Relaxed structures from a DFT study of an O vacancy holding one H in amorphous In-Ga oxide (In:Ga = 2:1)

They can include metastable forms and reference structures, such as a clean host or a free molecule. Learned potentials proposed many of the starting structures, and made any amorphous part.

A periodic cell (Ga24HIn48O107, charge +1), relaxed in r2SCAN:
180
Lattice="13.109 0 0 0 13.109 0 0 0 13.109" pbc="T T T"
O 6.379 1.05 0.053
In 10.393 1.145 0.061
O 5.695 6.765 0.074
In 3.83 10.345 0.22
O 1.689 9.834 0.283
In 0.321 11.38 0.378
O 1.04 4.977 0.564
O 8.862 12.707 0.627
O 8.795 2.257 0.836
O 4.278 2.93 0.778
O 7.176 4.318 0.753
Ga 10.568 9.168 0.846
O 10.808 4.545 0.942
O 3.336 12.242 0.947
O 11.397 7.502 1.025
In 4.612 0.746 1.125
O 0.947 2.151 1.075
In 7.09 9.416 1.067
In 0.554 7.181 1.403
In 12.684 3.805 1.464
In 2.768 4.487 1.622
O 11.908 10.271 1.584
O 9.112 10.059 1.696
Ga 5.706 3.803 1.77
O 4.942 9.546 1.801
In 9.056 4.047 1.887
In 4.714 7.318 1.89
In 10.407 11.895 1.893
In 7.58 0.751 1.954
O 2.602 6.812 1.951
O 11.092 0.748 2.188
O 9.021 6.156 2.175
O 0.771 12.313 2.188
O 5.958 12.525 2.224
O 4.594 5.101 2.434
O 6.749 7.819 2.384
In 0.023 1.107 2.619
O 12.594 5.75 2.611
Ga 10.829 6.588 2.639
Ga 2.545 12.459 2.635
O 6.234 2.361 2.849
O 3.45 0.975 2.957
O 0.615 8.465 3.061
O 12.092 2.932 3.337
O 1.857 3.744 3.332
Ga 7.744 6.728 3.41
O 10.364 8.399 3.38
In 5.372 10.938 3.531
O 8.704 0.222 3.634
O 6.743 5.206 3.645
O 9.073 3.222 3.742
In 12.361 9.859 3.717
Ga 9.258 9.971 3.723
O 3.219 11.115 3.693
In 2.15 7.373 3.949
O 10.677 11.186 3.88
O 7.471 10.434 4.002
In 10.309 1.631 4.103
O 4.227 7.15 4.182
O 1.046 0.866 4.415
Ga 5.007 5.457 4.432
O 10.752 5.905 4.439
In 4.847 1.364 4.467
In 12.537 4.712 4.497
Ga 1.952 2.486 4.639
In 7.214 3.431 4.599
O 0.522 11.212 4.876
O 4.849 3.699 5.005
O 5.5 12.517 5.019
O 7.911 7.329 5.133
Ga 2.264 10.681 5.204
O 1.008 6.217 5.266
In 10.197 7.644 5.405
In 7.617 12.884 5.371
O 11.634 0.87 5.528
O 2.337 8.84 5.529
O 5.188 9.741 5.559
O 6.598 1.745 5.677
O 11.99 8.859 5.704
O 9.363 9.617 5.698
Ga 0.081 12.854 5.676
O 0.871 3.534 5.823
O 3.257 1.823 5.851
In 7.29 9.443 5.946
O 11.347 3.789 6.096
O 9.071 1.154 6.246
O 5.366 6.048 6.236
O 7.906 4.511 6.305
In 4.409 7.967 6.392
In 0.638 8.102 6.624
Ga 7.165 6.256 6.737
O 2.874 11.578 6.693
Ga 1.201 5.08 6.844
In 10.926 10.382 6.899
O 7.165 11.433 6.93
In 5.026 11.5 6.942
Ga 10.51 0.236 7.022
In 4.152 3.459 7.025
In 12.554 2.46 7.076
In 9.881 4.736 7.064
O 12.134 12.046 7.097
O 0.778 0.774 7.196
O 9.515 6.834 7.181
In 7.563 2.4 7.444
O 6.64 8.059 7.399
O 2.912 5.087 7.499
In 2.813 0.486 7.632
O 0.108 6.376 7.629
O 9.698 11.897 7.826
O 0.617 9.726 7.896
O 4.856 0.274 7.966
O 3.07 7.842 8.033
O 5.819 3.341 8.258
O 11.257 1.316 8.364
O 0.398 3.846 8.459
O 3.056 2.395 8.634
O 8.993 3.456 8.575
O 10.722 9.211 8.564
O 4.551 10.268 8.61
O 7.138 5.866 8.699
In 2.505 10.133 8.732
Ga 10.326 7.421 8.791
In 7.956 11.81 8.928
O 7.778 0.939 8.956
O 10.675 5.476 8.979
Ga 3.067 6.256 8.965
In 13.006 12.887 8.983
Ga 7.011 7.823 9.221
O 2.041 12.28 9.296
Ga 1.534 2.829 9.519
In 12.746 5.586 9.491
In 12.566 9.454 9.648
O 7.445 9.77 9.58
In 9.637 1.801 9.732
Ga 5.994 4.611 9.66
In 5.469 1.026 9.796
O 8.812 7.497 9.922
O 4.479 5.651 10.029
O 11.892 7.505 10.039
O 0.444 1.466 10.083
In 8.9 5.157 10.081
O 1.655 5.993 10.149
O 12.108 11.42 10.158
O 6.347 12.26 10.346
O 1.387 9.428 10.418
In 5.49 10.192 10.518
O 5.739 8.007 10.56
O 5.689 2.912 10.833
O 9.054 11.4 11.032
O 10.562 0.647 11.115
In 8.867 9.28 11.124
Ga 2.698 12.569 11.072
O 3.773 0.991 11.231
O 7.144 4.94 11.204
O 9.492 3.329 11.258
O 1.79 3.383 11.319
Ga 10.805 11.945 11.314
H 8.001 1.204 11.386
O 3.713 11.042 11.357
O 12.355 5.099 11.519
Ga 4.633 6.809 11.667
In 3.857 3.171 11.808
Ga 1.548 5.346 11.912
O 9.713 5.86 12.007
In 11.489 7.084 12.043
Ga 1.821 8.646 11.968
O 10.806 9.223 12.079
O 1.191 12.765 12.129
In 0.557 1.661 12.175
In 7.452 2.828 12.219
Ga 10.86 4.178 12.215
O 3.581 8.255 12.246
In 7.389 12.434 12.204
O 3.413 5.251 12.435
O 0.651 7.274 12.421
O 6.353 10.606 12.605
O 11.854 2.587 12.729
In 7.714 6.277 12.906
O 8.29 8.283 12.872
O 11.511 12.25 13.022

A periodic cell (Ga24HIn48O107, charge +1), relaxed in HSE06:
180
Lattice="13.109 0 0 0 13.109 0 0 0 13.109" pbc="T T T"
O 5.628 6.683 0.005
O 6.422 0.998 0.073
In 10.381 1.15 0.057
O 1.718 9.869 0.249
In 3.826 10.329 0.211
In 0.356 11.395 0.372
O 0.942 5.017 0.588
O 8.906 12.704 0.649
O 4.335 2.813 0.814
O 7.169 4.299 0.763
O 8.789 2.24 0.854
O 10.787 4.496 0.926
Ga 10.607 9.147 0.863
O 0.895 2.156 1.047
O 11.37 7.467 1.049
O 3.383 12.22 0.957
In 7.094 9.406 1.099
In 4.674 0.692 1.173
In 0.518 7.124 1.416
In 12.649 3.793 1.482
In 2.752 4.48 1.578
O 11.948 10.265 1.568
O 9.139 10.039 1.658
Ga 5.695 3.759 1.785
In 4.692 7.268 1.836
O 4.959 9.513 1.757
In 10.467 11.873 1.842
In 9.048 4.033 1.884
O 2.587 6.801 1.948
In 7.61 0.724 1.976
O 11.11 0.73 2.186
O 9.033 6.113 2.24
O 0.805 12.33 2.171
O 6.018 12.468 2.215
O 6.733 7.693 2.272
O 4.587 5.073 2.421
In 0.041 1.109 2.606
Ga 2.574 12.432 2.63
O 12.546 5.723 2.651
Ga 10.814 6.592 2.691
O 6.254 2.345 2.895
O 3.491 0.919 2.984
O 0.595 8.436 3.059
O 1.877 3.706 3.289
O 12.087 2.926 3.352
Ga 7.714 6.707 3.41
O 10.366 8.402 3.386
In 5.381 10.944 3.534
O 8.674 0.252 3.701
O 9.087 3.216 3.741
O 6.725 5.184 3.676
In 12.366 9.854 3.709
Ga 9.254 9.965 3.676
O 3.236 11.084 3.689
O 10.674 11.174 3.824
In 2.144 7.372 3.939
O 7.424 10.242 3.875
In 10.32 1.62 4.07
O 4.203 7.135 4.173
O 1.014 0.895 4.416
Ga 4.989 5.451 4.432
In 4.84 1.398 4.495
In 12.505 4.71 4.524
O 10.763 5.94 4.507
Ga 1.941 2.501 4.641
In 7.245 3.434 4.613
O 0.529 11.223 4.858
O 4.794 3.718 5.036
O 5.533 12.549 5.008
O 7.912 7.337 5.114
Ga 2.269 10.683 5.204
O 1.003 6.232 5.274
In 10.165 7.68 5.416
O 11.601 0.867 5.528
O 2.328 8.837 5.529
In 7.598 12.999 5.452
O 5.182 9.756 5.571
O 6.565 1.815 5.737
O 11.972 8.89 5.685
O 9.343 9.661 5.665
Ga 0.066 12.865 5.665
O 0.873 3.561 5.824
O 3.241 1.825 5.851
In 7.279 9.46 5.901
O 11.366 3.821 6.144
O 5.376 6.091 6.219
O 9.048 1.225 6.297
O 7.911 4.53 6.321
In 4.402 7.972 6.377
In 0.601 8.119 6.586
Ga 7.163 6.278 6.741
O 2.899 11.608 6.659
Ga 1.218 5.102 6.847
In 10.896 10.417 6.869
In 5.032 11.525 6.934
O 7.167 11.46 6.906
Ga 10.493 0.285 7.024
In 4.13 3.453 7.045
In 12.562 2.472 7.092
In 9.885 4.768 7.072
O 12.132 12.048 7.087
O 0.769 0.777 7.186
O 9.509 6.855 7.187
O 6.679 8.093 7.374
In 7.548 2.483 7.489
O 2.915 5.091 7.545
In 2.809 0.477 7.627
O 0.192 6.417 7.671
O 9.691 11.93 7.797
O 0.674 9.713 7.883
O 4.852 0.288 7.977
O 3.15 7.852 8.077
O 5.79 3.405 8.288
O 11.247 1.342 8.361
O 0.383 3.856 8.471
O 10.802 9.197 8.485
O 3.012 2.382 8.605
O 9.003 3.504 8.592
O 4.56 10.329 8.615
O 7.119 5.91 8.716
In 2.536 10.097 8.745
Ga 10.335 7.447 8.796
In 7.973 11.841 8.913
O 7.781 0.982 8.954
O 10.681 5.514 8.98
Ga 3.045 6.269 9.003
In 13.019 12.853 8.951
Ga 7.065 7.885 9.18
O 2.045 12.256 9.282
Ga 1.497 2.792 9.504
In 12.752 5.613 9.498
In 12.597 9.451 9.608
O 7.488 9.824 9.556
In 9.642 1.831 9.734
Ga 5.975 4.652 9.704
In 5.493 1.035 9.798
O 8.827 7.547 9.919
O 11.894 7.529 10.048
O 0.415 1.419 10.057
In 8.908 5.185 10.088
O 4.471 5.726 10.11
O 12.11 11.407 10.138
O 1.658 5.966 10.214
O 6.399 12.298 10.347
O 1.4 9.411 10.409
O 5.797 8.12 10.514
In 5.537 10.28 10.492
O 5.67 2.913 10.857
O 9.075 11.396 11.047
O 10.515 0.642 11.117
Ga 2.709 12.554 11.05
O 3.785 0.969 11.18
O 7.159 4.938 11.2
In 8.811 9.295 11.185
O 1.747 3.295 11.302
O 9.483 3.34 11.255
Ga 10.82 11.952 11.299
H 7.994 1.23 11.374
O 3.761 11.056 11.368
O 12.355 5.092 11.504
Ga 4.733 6.983 11.56
In 3.838 3.055 11.865
Ga 1.513 5.193 11.925
O 9.712 5.865 12.005
In 11.481 7.092 12.048
Ga 1.783 8.629 11.975
O 10.753 9.189 12.106
O 1.225 12.773 12.13
In 0.511 1.629 12.152
In 7.442 2.812 12.228
Ga 10.857 4.178 12.202
O 3.551 8.236 12.22
In 7.437 12.426 12.218
O 0.561 7.349 12.463
O 3.297 4.987 12.581
O 6.458 10.59 12.576
O 11.833 2.568 12.696
In 7.671 6.249 12.91
O 8.194 8.24 12.858
O 11.554 12.255 12.997

A periodic cell (Ga24In48O108), relaxed in r2SCAN:
180
Lattice="13.109 0 0 0 13.109 0 0 0 13.109" pbc="T T T"
In 10.683 1.473 0.132
O 5.606 6.731 0.066
O 2.743 2.401 0.245
In 3.94 10.392 0.236
O 1.766 9.928 0.348
O 5.249 3.084 0.382
In 0.343 11.455 0.355
In 4.493 0.977 0.492
O 0.99 4.962 0.542
O 10.9 3.86 0.74
O 12.874 1.901 0.755
Ga 10.696 9.125 0.814
O 8.736 2.127 0.882
O 7.442 4.521 0.877
O 3.467 12.339 0.91
O 8.484 12.308 0.941
O 11.438 7.439 1.055
In 7.167 9.403 1.117
In 2.79 4.306 1.433
In 0.559 7.126 1.413
O 11.953 10.324 1.52
In 12.787 3.831 1.673
O 9.215 9.861 1.691
In 10.33 11.88 1.791
In 9.206 3.95 1.915
Ga 5.931 4.006 1.888
O 2.587 6.879 1.936
In 4.695 7.318 1.867
O 5.002 9.577 1.886
In 7.495 0.743 1.979
O 0.843 12.452 2.107
O 6.836 7.641 2.216
O 10.879 0.721 2.29
O 9.225 6.05 2.342
O 4.488 5.039 2.38
Ga 2.623 12.635 2.539
O 5.638 12.98 2.451
In 12.909 1.034 2.692
O 12.547 5.708 2.66
Ga 10.91 6.674 2.818
O 6.345 2.484 2.912
O 1.569 3.505 2.992
O 3.184 1.23 3.067
O 0.518 8.421 3.079
O 11.944 2.908 3.426
Ga 7.798 6.657 3.384
O 10.481 8.431 3.483
In 5.359 11.03 3.508
O 6.683 5.19 3.595
O 3.208 11.26 3.645
In 12.325 9.864 3.738
Ga 9.272 9.972 3.7
O 8.53 0.294 3.789
O 9.086 3.291 3.843
O 7.433 10.28 3.83
O 10.656 11.212 3.801
In 2.159 7.441 3.919
O 4.25 7.19 4.113
In 4.937 1.257 4.227
In 10.185 1.605 4.219
Ga 2.038 2.3 4.396
Ga 4.946 5.481 4.409
O 0.849 0.853 4.458
In 12.509 4.655 4.587
O 10.877 5.976 4.623
In 7.2 3.443 4.683
O 4.746 3.74 4.929
O 0.48 11.206 4.868
O 7.948 7.32 5.095
Ga 2.256 10.742 5.134
O 5.499 12.473 5.094
O 1.107 6.209 5.222
In 10.2 7.694 5.505
O 2.315 8.899 5.49
O 5.178 9.74 5.541
In 7.544 12.969 5.546
O 11.532 0.82 5.636
O 3.304 1.725 5.742
O 0.941 3.496 5.699
O 9.344 9.68 5.696
Ga 0.008 12.805 5.73
O 6.506 1.795 5.777
O 11.982 8.901 5.814
In 7.27 9.432 5.872
O 11.329 3.726 6.161
O 5.347 6.093 6.187
O 7.934 4.574 6.315
O 9.018 1.18 6.431
In 4.39 7.995 6.388
Ga 7.136 6.257 6.722
In 0.669 8.09 6.664
O 2.86 11.557 6.667
Ga 1.255 5.039 6.752
In 4.156 3.368 6.92
In 12.611 2.406 7.014
In 10.894 10.366 7.016
In 5.005 11.431 6.987
O 7.156 11.385 6.963
In 9.89 4.726 7.123
Ga 10.481 0.258 7.178
O 0.786 0.732 7.204
O 9.548 6.841 7.249
O 12.127 12.014 7.189
O 6.652 8.058 7.361
In 2.859 0.462 7.542
O 2.924 5.02 7.494
O 0.075 6.295 7.52
In 7.542 2.36 7.606
O 2.97 7.8 7.949
O 9.673 11.894 7.907
O 0.547 9.665 8.004
O 4.867 0.166 8.053
O 5.821 3.453 8.148
O 0.405 3.808 8.373
O 11.313 1.285 8.51
O 3.104 2.344 8.536
O 9.037 3.423 8.63
O 4.502 10.141 8.599
O 7.092 5.871 8.676
O 10.591 9.249 8.729
In 2.449 10.095 8.778
Ga 3.02 6.226 8.923
Ga 10.347 7.385 8.852
In 7.931 11.764 8.97
In 13.072 12.887 9.033
O 10.656 5.421 9.067
O 7.71 0.947 9.167
Ga 6.992 7.796 9.199
O 2.068 12.218 9.26
Ga 1.588 2.83 9.394
In 12.762 5.553 9.414
Ga 5.926 4.62 9.62
O 7.44 9.68 9.58
In 12.469 9.531 9.783
In 5.542 0.914 9.884
O 8.792 7.388 9.937
In 9.86 1.933 9.984
O 4.385 5.603 10.031
O 11.932 7.493 9.986
O 0.718 1.391 10.098
In 8.78 5.131 10.11
O 1.607 6.139 10.104
O 11.986 11.565 10.239
O 6.381 12.106 10.387
O 5.679 7.944 10.507
O 1.294 9.572 10.536
In 5.473 10.096 10.524
O 5.666 2.925 10.715
Ga 2.723 12.501 11.02
O 1.819 3.561 11.088
In 8.951 9.155 11.062
O 9.064 11.203 11.079
O 6.975 5.098 11.221
O 3.885 0.854 11.292
O 3.714 10.977 11.333
O 9.047 3.353 11.366
Ga 10.659 12.085 11.387
O 9.62 0.519 11.502
O 11.514 2.465 11.486
O 12.459 5.132 11.493
Ga 4.573 6.807 11.655
In 3.872 3.367 11.751
Ga 1.445 5.403 11.853
Ga 10.858 4.14 12.005
O 9.824 5.786 12.008
In 11.568 7.042 12.022
Ga 1.834 8.736 12.036
O 10.905 9.131 12.047
O 1.259 12.77 12.114
In 0.952 1.765 12.172
O 3.59 8.305 12.227
In 7.512 12.25 12.213
In 7.21 2.931 12.387
O 3.319 5.337 12.45
O 0.673 7.328 12.44
O 6.248 10.515 12.678
O 6.511 0.883 12.813
O 8.281 8.259 12.812
In 7.646 6.319 12.894
O 11.467 12.407 13.034

A periodic cell (Ga24HIn48O107, charge +1), relaxed in r2SCAN:
180
Lattice="13.109 0 0 0 13.109 0 0 0 13.109" pbc="T T T"
O 5.784 6.904 0.048
H 5.677 12.009 0.013
In 10.373 1.149 0.076
O 1.647 9.813 0.289
In 3.712 10.385 0.293
In 0.283 11.379 0.387
In 4.75 0.598 0.494
O 1.038 4.965 0.527
O 4.429 2.818 0.66
O 8.814 12.689 0.669
O 8.805 2.296 0.847
O 7.214 4.388 0.774
Ga 10.468 9.084 0.793
O 10.803 4.49 0.886
O 11.411 7.472 1.011
In 7.145 9.244 1.047
O 3.289 12.327 0.98
O 0.869 2.134 1.063
In 12.677 3.812 1.442
In 0.53 7.207 1.376
O 11.849 10.242 1.523
In 2.736 4.537 1.633
Ga 5.707 3.792 1.722
O 5.04 9.662 1.733
O 9.077 10.06 1.715
In 10.4 11.861 1.847
In 7.579 0.835 1.931
In 9.098 4.051 1.941
O 2.593 6.845 1.918
In 4.715 7.311 1.87
O 11.038 0.73 2.176
O 0.758 12.33 2.183
O 4.596 5.102 2.337
O 9.07 6.141 2.254
O 5.743 12.978 2.4
O 6.706 7.821 2.467
In 13.062 1.098 2.621
O 12.605 5.741 2.589
Ga 2.537 12.633 2.639
Ga 10.869 6.613 2.689
O 6.344 2.47 2.834
O 0.603 8.482 3.035
O 3.179 1.209 3.133
O 12.031 2.934 3.298
O 1.765 3.771 3.289
Ga 7.755 6.719 3.433
O 10.379 8.418 3.387
In 5.378 11.015 3.497
O 8.657 0.286 3.652
O 6.716 5.237 3.651
In 12.343 9.867 3.693
Ga 9.252 10 3.72
O 3.227 11.225 3.655
O 9.088 3.266 3.811
In 2.147 7.407 3.925
O 10.678 11.209 3.853
O 7.466 10.522 4.005
In 10.293 1.641 4.097
O 4.223 7.161 4.115
In 4.938 1.268 4.24
O 0.915 0.89 4.441
Ga 4.99 5.479 4.422
Ga 2.099 2.359 4.463
In 12.625 4.671 4.469
O 10.851 5.935 4.49
In 7.189 3.463 4.618
O 4.789 3.725 4.929
O 0.52 11.2 4.862
O 7.945 7.36 5.133
O 5.505 12.484 5.053
O 1.056 6.227 5.243
Ga 2.281 10.713 5.159
In 10.213 7.667 5.421
In 7.608 12.886 5.387
O 11.571 0.843 5.54
O 2.345 8.868 5.504
O 5.191 9.745 5.544
O 6.562 1.754 5.653
O 12.001 8.874 5.703
O 9.364 9.652 5.685
Ga 0.052 12.832 5.667
O 3.334 1.749 5.817
O 0.962 3.501 5.774
In 7.289 9.465 5.938
O 11.393 3.772 6.072
O 5.358 6.084 6.204
O 7.925 4.563 6.278
O 9.012 1.127 6.356
In 4.407 7.989 6.391
In 0.651 8.091 6.619
Ga 7.164 6.271 6.701
O 2.879 11.559 6.69
Ga 1.247 5.051 6.794
In 4.141 3.394 6.946
In 10.933 10.377 6.914
Ga 10.511 0.233 7.046
In 12.627 2.442 7.008
In 9.913 4.749 6.996
O 7.178 11.436 6.955
In 5.036 11.481 6.961
O 12.14 12.036 7.099
O 0.803 0.738 7.192
O 9.524 6.852 7.194
O 6.636 8.055 7.365
In 7.522 2.355 7.466
O 2.94 5.039 7.493
In 2.862 0.486 7.579
O 0.147 6.337 7.595
O 0.589 9.705 7.913
O 9.722 11.902 7.877
O 4.885 0.225 8.041
O 3.041 7.811 8.004
O 5.817 3.396 8.164
O 11.31 1.317 8.363
O 0.415 3.809 8.447
O 8.996 3.464 8.512
O 10.725 9.21 8.57
O 4.528 10.217 8.595
O 3.086 2.348 8.662
O 7.137 5.868 8.675
In 2.482 10.12 8.698
Ga 10.325 7.426 8.813
Ga 3.067 6.223 8.939
O 10.678 5.457 8.954
In 7.982 11.768 8.959
In 13.063 12.87 8.961
O 7.738 0.999 9.124
Ga 7.033 7.819 9.179
O 2.095 12.272 9.303
Ga 1.548 2.805 9.506
In 12.752 5.559 9.451
O 7.45 9.716 9.498
Ga 5.972 4.615 9.589
In 9.697 1.839 9.651
In 12.537 9.463 9.685
In 5.529 0.951 9.871
In 8.875 5.154 10.009
O 4.45 5.596 10.041
O 8.804 7.476 9.959
O 11.911 7.483 10.015
O 0.467 1.439 10.096
O 1.659 5.983 10.132
O 12.108 11.462 10.153
O 1.38 9.469 10.431
O 6.378 12.168 10.367
O 5.707 7.949 10.481
In 5.494 10.111 10.477
O 5.699 2.922 10.754
O 9.06 11.344 10.993
Ga 2.718 12.51 11.077
O 10.214 0.606 11.156
O 9.38 3.265 11.242
O 7.122 4.973 11.184
In 8.74 9.251 11.22
O 1.837 3.37 11.305
Ga 10.77 11.958 11.277
O 3.875 0.894 11.428
O 3.771 11.006 11.41
O 12.359 5.071 11.484
Ga 4.654 6.827 11.664
In 3.898 3.28 11.756
Ga 1.537 5.359 11.891
O 9.738 5.774 11.932
In 11.473 7.061 12.014
Ga 1.827 8.636 11.95
O 10.8 9.207 12.025
O 1.21 12.725 12.124
In 0.583 1.635 12.174
In 7.45 2.996 12.208
Ga 10.848 4.135 12.16
O 3.584 8.255 12.264
O 6.914 10.08 12.272
In 7.396 12.185 12.257
O 0.658 7.26 12.393
O 3.431 5.29 12.46
O 11.825 2.537 12.597
O 6.685 1.135 12.784
In 7.78 6.239 12.896
O 11.502 12.297 12.973
O 8.625 8.114 13.091

A periodic cell (Ga24HIn48O107, charge +1), relaxed in HSE06:
180
Lattice="13.109 0 0 0 13.109 0 0 0 13.109" pbc="T T T"
In 10.281 1.274 0.11
In 3.876 10.483 0.132
In 5.007 0.346 0.264
O 1.848 9.94 0.323
In 0.43 11.426 0.369
O 4.95 2.504 0.477
O 0.827 5.115 0.63
O 8.876 12.654 0.734
O 10.834 3.773 0.843
Ga 10.704 9.08 0.829
O 0.43 2.078 0.908
O 8.515 2.159 0.878
O 7.175 4.354 0.86
O 3.343 12.411 0.908
O 11.381 7.387 1.136
In 7.282 9.368 1.135
In 0.463 7.164 1.51
O 12.03 10.272 1.489
In 2.666 4.724 1.649
O 5.117 9.595 1.644
O 9.287 10.001 1.641
In 12.737 3.845 1.713
In 10.535 11.849 1.743
Ga 5.674 3.621 1.797
In 4.719 7.352 1.773
In 9.066 3.948 1.882
O 2.56 6.883 1.934
O 5.994 12.63 2.004
In 7.659 0.683 2.138
O 6.856 7.527 2.076
O 10.951 0.755 2.168
O 0.835 12.403 2.153
O 4.562 4.926 2.38
O 9.148 5.981 2.361
In 12.97 1.055 2.602
Ga 2.63 12.694 2.561
O 12.482 5.698 2.796
Ga 10.822 6.631 2.855
O 6.279 2.338 3.008
O 1.608 3.653 3.091
O 0.648 8.505 3.103
O 3.198 1.233 3.211
O 11.934 2.886 3.442
Ga 7.758 6.686 3.407
In 5.429 11.038 3.4
O 10.412 8.399 3.47
O 3.298 11.253 3.557
O 6.694 5.251 3.728
In 12.434 9.92 3.732
Ga 9.326 9.995 3.654
O 7.451 10.17 3.653
O 9 3.199 3.767
O 10.751 11.199 3.754
O 8.681 0.224 3.853
O 4.369 7.245 3.862
In 2.338 7.641 3.949
In 10.259 1.655 4.191
O 0.81 0.977 4.419
In 4.849 1.436 4.449
Ga 2.01 2.389 4.407
Ga 4.979 5.59 4.435
In 12.337 4.591 4.641
In 7.177 3.501 4.681
O 10.767 5.966 4.702
O 0.586 11.28 4.84
O 5.616 12.608 4.881
O 4.771 3.863 5.046
O 7.927 7.395 5.088
Ga 2.369 10.843 5.111
O 1.303 6.497 5.311
In 10.188 7.755 5.519
O 5.228 9.84 5.501
O 11.524 0.819 5.6
O 2.474 9.032 5.587
O 9.347 9.745 5.628
In 7.585 13.103 5.589
O 12.031 8.943 5.721
Ga 0.056 12.89 5.678
O 3.231 1.921 5.833
O 6.489 1.88 5.834
O 0.835 3.688 5.756
In 7.277 9.459 5.764
O 11.211 3.668 6.209
O 5.237 6.338 6.194
O 7.869 4.633 6.341
O 8.997 1.343 6.421
O 3.011 11.875 6.461
In 0.714 8.191 6.633
Ga 1.308 5.236 6.686
Ga 7.042 6.318 6.719
In 4.476 8.291 6.784
In 10.955 10.43 6.879
O 7.169 11.462 6.875
In 5.049 11.587 6.882
In 4.105 3.5 7.025
Ga 10.454 0.38 7.091
In 12.598 2.494 7.133
In 9.841 4.816 7.122
O 12.219 12.019 7.103
O 0.797 0.828 7.154
O 9.514 6.913 7.256
O 6.686 8.15 7.347
In 2.884 0.561 7.587
In 7.49 2.547 7.598
O 2.874 5.079 7.609
O 0.162 6.388 7.592
O 9.704 11.946 7.679
O 0.697 9.716 8.005
O 4.898 0.236 8.106
O 5.776 3.595 8.205
O 3.005 7.847 8.242
O 4.541 10.087 8.358
O 11.222 1.342 8.473
O 0.335 3.784 8.548
O 10.782 9.212 8.507
O 3.059 2.397 8.639
O 8.971 3.567 8.665
O 7.058 5.963 8.701
In 8.089 11.628 8.847
Ga 10.361 7.441 8.857
In 0.037 12.75 8.853
O 10.682 5.488 9.02
In 2.538 10.018 8.988
O 7.749 1.071 9.091
Ga 2.959 6.215 9.076
Ga 7.141 7.837 9.157
O 2.13 12.213 9.179
In 12.766 5.582 9.448
Ga 1.506 2.747 9.486
O 7.548 9.678 9.461
Ga 5.93 4.71 9.706
In 12.52 9.475 9.692
In 9.661 1.874 9.816
In 5.719 0.905 9.949
O 0.549 1.271 9.97
O 8.86 7.449 10.007
O 11.928 7.491 10.041
O 12.123 11.498 10.13
In 8.899 5.189 10.184
O 4.407 5.733 10.161
O 6.542 12.062 10.209
O 1.617 5.902 10.3
In 5.584 10.204 10.324
O 5.81 8.108 10.467
O 1.269 9.491 10.575
O 5.626 3.008 10.744
O 9.283 11.144 10.791
Ga 2.726 12.514 10.941
O 3.689 10.893 11.053
O 9.689 0.424 11.308
O 3.923 0.82 11.309
O 1.737 3.147 11.313
O 7.102 5.069 11.251
In 8.763 9.179 11.299
Ga 10.822 12.019 11.266
O 9.197 3.253 11.356
O 12.486 4.976 11.5
Ga 4.7 7.05 11.5
In 3.84 3.007 11.831
O 11.563 2.256 11.858
Ga 1.381 4.989 11.94
In 0.384 1.501 12.037
O 9.93 5.665 12.031
In 7.835 12.252 12.019
O 6.71 0.905 12.127
Ga 10.918 4.024 12.104
In 11.536 7.024 12.058
Ga 1.759 8.659 12.087
O 10.816 9.097 12.091
O 1.274 12.712 12.052
In 7.256 2.96 12.25
O 3.533 8.277 12.178
O 7.15 10.277 12.356
O 0.466 7.489 12.579
O 3.168 4.772 12.692
H 5.347 11.658 12.709
O 11.611 12.39 12.919
O 8.447 8.009 13.013
In 7.511 6.248 13.087
O 5.477 6.649 13.08
